Relaxed structures from a DFT study of Mn on Fe's site in Fe (Im-3m)

They can include metastable forms and reference structures, such as a clean host or a free molecule. Learned potentials proposed many of the starting structures, and made any amorphous part.

A periodic cell (Fe127Mn, net moment 282.2 μB), relaxed in RPBE:
128
Lattice="0 11.4422 0 11.4422 0 0 0 0 -11.4422" pbc="T T T"
Fe 0.001 0 -11.438
Fe 1.44 1.439 -10.023
Fe 4.289 1.429 -10.012
Fe 7.155 1.429 -10.012
Fe 10.004 1.439 -10.023
Fe 1.429 4.288 -10.012
Fe 4.294 4.293 -10.015
Fe 7.15 4.293 -10.015
Fe 10.014 4.289 -10.012
Fe 4.294 7.149 -10.015
Fe 7.15 7.15 -10.015
Fe 1.429 7.154 -10.012
Fe 10.014 7.154 -10.012
Fe 1.439 10.004 -10.022
Fe 4.289 10.014 -10.012
Fe 7.155 10.014 -10.012
Fe 10.004 10.004 -10.023
Mn 0 0 -8.584
Fe 2.855 0 -8.584
Fe 5.722 0 -8.584
Fe 8.588 0 -8.584
Fe 0.001 2.855 -8.584
Fe 2.862 2.862 -8.584
Fe 5.722 2.862 -8.584
Fe 8.582 2.862 -8.583
Fe 0.001 5.722 -8.584
Fe 2.863 5.721 -8.584
Fe 5.722 5.721 -8.584
Fe 8.581 5.721 -8.583
Fe 0.001 8.588 -8.583
Fe 2.862 8.581 -8.583
Fe 5.722 8.58 -8.584
Fe 8.582 8.581 -8.584
Fe 4.289 1.429 -7.155
Fe 7.155 1.429 -7.155
Fe 1.429 4.288 -7.155
Fe 4.294 4.293 -7.152
Fe 7.15 4.293 -7.152
Fe 10.014 4.288 -7.155
Fe 4.294 7.149 -7.152
Fe 7.15 7.149 -7.152
Fe 1.429 7.154 -7.155
Fe 10.014 7.154 -7.155
Fe 4.289 10.014 -7.155
Fe 7.155 10.014 -7.155
Fe 1.439 1.439 -7.145
Fe 10.004 1.439 -7.145
Fe 1.44 10.004 -7.145
Fe 10.004 10.004 -7.145
Fe 0 0 -5.729
Fe 2.862 0 -5.722
Fe 5.722 0 -5.721
Fe 8.582 0 -5.722
Fe 0.001 2.862 -5.722
Fe 2.867 2.867 -5.717
Fe 5.722 2.863 -5.721
Fe 8.576 2.867 -5.717
Fe 0.001 5.721 -5.721
Fe 2.863 5.721 -5.721
Fe 5.722 5.721 -5.723
Fe 8.58 5.721 -5.721
Fe 0.001 8.581 -5.722
Fe 2.867 8.576 -5.717
Fe 5.722 8.58 -5.721
Fe 8.577 8.576 -5.717
Fe 1.429 1.429 -4.295
Fe 4.294 1.432 -4.291
Fe 7.15 1.432 -4.29
Fe 10.014 1.429 -4.295
Fe 1.432 4.293 -4.29
Fe 4.296 4.296 -4.288
Fe 7.147 4.296 -4.288
Fe 10.011 4.293 -4.29
Fe 1.432 7.149 -4.29
Fe 4.296 7.147 -4.288
Fe 7.147 7.147 -4.288
Fe 10.011 7.15 -4.29
Fe 1.429 10.014 -4.295
Fe 4.294 10.011 -4.29
Fe 7.15 10.011 -4.291
Fe 10.014 10.014 -4.295
Fe 0.001 0 -2.862
Fe 2.863 0 -2.862
Fe 5.722 0 -2.862
Fe 8.581 0 -2.862
Fe 0.001 2.862 -2.862
Fe 2.863 2.863 -2.862
Fe 5.722 2.86 -2.862
Fe 8.58 2.863 -2.862
Fe 0.001 5.721 -2.862
Fe 2.861 5.721 -2.862
Fe 5.722 5.721 -2.863
Fe 8.583 5.721 -2.862
Fe 0.001 8.58 -2.862
Fe 2.863 8.58 -2.862
Fe 5.722 8.582 -2.862
Fe 8.58 8.58 -2.862
Fe 1.429 1.429 -1.43
Fe 4.294 1.432 -1.434
Fe 7.15 1.432 -1.434
Fe 10.014 1.429 -1.43
Fe 1.432 4.293 -1.434
Fe 4.296 4.296 -1.437
Fe 7.147 4.296 -1.437
Fe 10.011 4.293 -1.434
Fe 1.432 7.149 -1.434
Fe 4.296 7.147 -1.437
Fe 7.147 7.147 -1.437
Fe 10.011 7.15 -1.434
Fe 1.429 10.014 -1.43
Fe 4.294 10.011 -1.434
Fe 7.15 10.011 -1.434
Fe 10.014 10.014 -1.43
Fe 2.862 0 -0.002
Fe 5.722 0 -0.004
Fe 8.582 0 -0.002
Fe 0.001 2.862 -0.003
Fe 2.867 2.867 -0.008
Fe 5.722 2.863 -0.004
Fe 8.576 2.867 -0.008
Fe 0.001 5.721 -0.003
Fe 2.863 5.721 -0.004
Fe 5.722 5.721 -0.001
Fe 8.58 5.721 -0.004
Fe 0.001 8.581 -0.002
Fe 2.867 8.576 -0.008
Fe 5.722 8.58 -0.004
Fe 8.576 8.576 -0.008

A periodic cell (Fe127Mn, net moment 282.7 μB), relaxed in RPBE:
128
Lattice="0 11.4422 0 11.4422 0 0 0 0 -11.4422" pbc="T T T"
Fe 0 0 -11.436
Fe 1.438 1.438 -10.02
Fe 4.288 1.428 -10.01
Fe 7.154 1.428 -10.01
Fe 10.004 1.438 -10.02
Fe 1.428 4.288 -10.01
Fe 4.293 4.293 -10.013
Fe 7.149 4.293 -10.013
Fe 10.014 4.288 -10.01
Fe 4.293 7.149 -10.013
Fe 7.149 7.149 -10.013
Fe 1.428 7.154 -10.01
Fe 10.014 7.154 -10.01
Fe 1.438 10.004 -10.02
Fe 4.288 10.014 -10.01
Fe 7.154 10.014 -10.01
Fe 10.004 10.004 -10.02
Mn 0 0 -8.582
Fe 2.855 0 -8.582
Fe 5.721 0 -8.582
Fe 8.588 0 -8.582
Fe 0 2.855 -8.582
Fe 2.861 2.861 -8.582
Fe 5.721 2.861 -8.582
Fe 8.581 2.861 -8.582
Fe 0 5.721 -8.582
Fe 2.861 5.721 -8.582
Fe 5.721 5.721 -8.582
Fe 8.581 5.721 -8.582
Fe 0 8.588 -8.582
Fe 2.861 8.581 -8.582
Fe 5.721 8.581 -8.582
Fe 8.581 8.581 -8.582
Fe 4.288 1.428 -7.153
Fe 7.154 1.428 -7.153
Fe 1.428 4.288 -7.153
Fe 4.293 4.293 -7.15
Fe 7.149 4.293 -7.15
Fe 10.014 4.288 -7.153
Fe 4.293 7.149 -7.15
Fe 7.149 7.149 -7.15
Fe 1.428 7.154 -7.153
Fe 10.014 7.154 -7.153
Fe 4.288 10.014 -7.153
Fe 7.154 10.014 -7.153
Fe 1.438 1.438 -7.143
Fe 10.004 1.438 -7.143
Fe 1.438 10.004 -7.143
Fe 10.004 10.004 -7.143
Fe 0 0 -5.727
Fe 2.861 0 -5.72
Fe 5.721 0 -5.72
Fe 8.581 0 -5.72
Fe 0 2.861 -5.72
Fe 2.866 2.866 -5.716
Fe 5.721 2.862 -5.72
Fe 8.576 2.866 -5.716
Fe 0 5.721 -5.72
Fe 2.862 5.721 -5.72
Fe 5.721 5.721 -5.722
Fe 8.58 5.721 -5.72
Fe 0 8.581 -5.72
Fe 2.866 8.576 -5.716
Fe 5.721 8.58 -5.72
Fe 8.576 8.576 -5.716
Fe 1.428 1.428 -4.294
Fe 4.293 1.431 -4.289
Fe 7.149 1.431 -4.289
Fe 10.014 1.428 -4.294
Fe 1.431 4.293 -4.289
Fe 4.296 4.296 -4.286
Fe 7.146 4.296 -4.286
Fe 10.011 4.293 -4.289
Fe 1.431 7.149 -4.289
Fe 4.296 7.146 -4.286
Fe 7.146 7.146 -4.286
Fe 10.011 7.149 -4.289
Fe 1.428 10.014 -4.294
Fe 4.293 10.011 -4.289
Fe 7.149 10.011 -4.289
Fe 10.014 10.014 -4.294
Fe 0 0 -2.861
Fe 2.861 0 -2.861
Fe 5.721 0 -2.861
Fe 8.581 0 -2.861
Fe 0 2.861 -2.861
Fe 2.862 2.862 -2.861
Fe 5.721 2.86 -2.861
Fe 8.58 2.862 -2.861
Fe 0 5.721 -2.861
Fe 2.86 5.721 -2.861
Fe 5.721 5.721 -2.861
Fe 8.583 5.721 -2.861
Fe 0 8.581 -2.861
Fe 2.862 8.58 -2.861
Fe 5.721 8.583 -2.861
Fe 8.58 8.58 -2.861
Fe 1.428 1.428 -1.427
Fe 4.293 1.431 -1.432
Fe 7.149 1.431 -1.432
Fe 10.014 1.428 -1.427
Fe 1.431 4.293 -1.432
Fe 4.296 4.296 -1.435
Fe 7.146 4.296 -1.435
Fe 10.011 4.293 -1.432
Fe 1.431 7.149 -1.432
Fe 4.296 7.146 -1.435
Fe 7.146 7.146 -1.435
Fe 10.011 7.149 -1.432
Fe 1.428 10.014 -1.427
Fe 4.293 10.011 -1.432
Fe 7.149 10.011 -1.432
Fe 10.014 10.014 -1.427
Fe 2.861 0 -0.001
Fe 5.721 0 -0.001
Fe 8.581 0 -0.001
Fe 0 2.861 -0.001
Fe 2.866 2.866 -0.005
Fe 5.721 2.862 -0.002
Fe 8.576 2.866 -0.005
Fe 0 5.721 -0.001
Fe 2.862 5.721 -0.002
Fe 5.721 5.721 0.001
Fe 8.58 5.721 -0.002
Fe 0 8.581 -0.001
Fe 2.866 8.576 -0.005
Fe 5.721 8.58 -0.002
Fe 8.576 8.576 -0.005
